Ca3Cd2Sb4 (C2/m)

This crystal was built from Sr3Zn2P4 (C2/m; itself a constructed crystal) by replacing Sr by Ca, then replacing Zn by Cd, then replacing P by Sb.

r2SCAN: meta-GGA DFT (our DFT code), gave the structure
PBEsol: plane-wave DFT (our DFT code), relaxed for itself
PET-OMat-S: machine-learned potential, relaxed for itself
HISS: hybrid DFT (our DFT code), relaxed for itself

Computing times, on virtual CPUs of a shared AMD EPYC server
Method | k-points | One run
r2SCAN (our DFT code) | 8×6×8 | 1.7 min on 2 CPUs
PBEsol (our DFT code) | 8×6×8 | 2.6 min on 1 CPU
r2SCAN+SOC (our DFT code) | 8×6×8 | 88 s on 6 CPUs
HSE06 (our DFT code) | 8×6×8 | 67 s on 16 CPUs
HISS (our DFT code) | 8×6×8 | 68 s on 16 CPUs
PET-OMat-S | n/a | under 1 s on 1 CPU
One run is the wall time to compute the 9-atom cell from scratch, at fixed geometry with those k-points, plus any analysis of its bands, orbitals and charges, which differs between methods.

HISS tends to make a metal's bands too wide and its moments too large, so a GGA is often nearer to measurement. HISS is a doubly range-separated hybrid on PBE, with exact exchange only at middle range. The density of states is a broadened average over interpolated bands, and can be 20% or more from the value at the Fermi level itself.

Property | r2SCAN | PBEsol | PET-OMat-S | HISS
Formation energy (eV/atom) | −0.800 | −0.683 | −0.648 | n/a
Volume per atom (Å³) | 28.90 | 27.27 | 28.99 | 29.18
Bulk modulus (GPa) | n/a | n/a | 34 | n/a
Density of states at E_F (states/eV per atom) | 0.16 | 0.22 | n/a | 0.06
Highest phonon at Γ (cm⁻¹) | 182 | 191 | 178 | n/a

It has no band gap in r2SCAN, and the states at the Fermi level are mainly Sb p. It has none in HSE06 or HISS either. GAM in the program VASP disagrees on the formation energy, giving −0.329 eV/atom.

At 0 K, r2SCAN finds no imaginary vibration at the zone centre.

The crystal is monoclinic (C2/m). Its primitive cell in fractional coordinates:
a, b, c = 4.619, 7.365, 8.63 Å; α, β, γ = 112.26°, 105.52°, 90°
Sb 0.2111 0.232 0.4223
Sb 0.7889 0.768 0.5777
Sb 0.5088 0.3136 0.0175
Sb 0.4912 0.6864 0.9825
Cd 0.3316 0.0221 0.6632
Cd 0.6684 0.9779 0.3368
Ca 0 0 0
Ca 0.1395 0.5817 0.279
Ca 0.8605 0.4183 0.721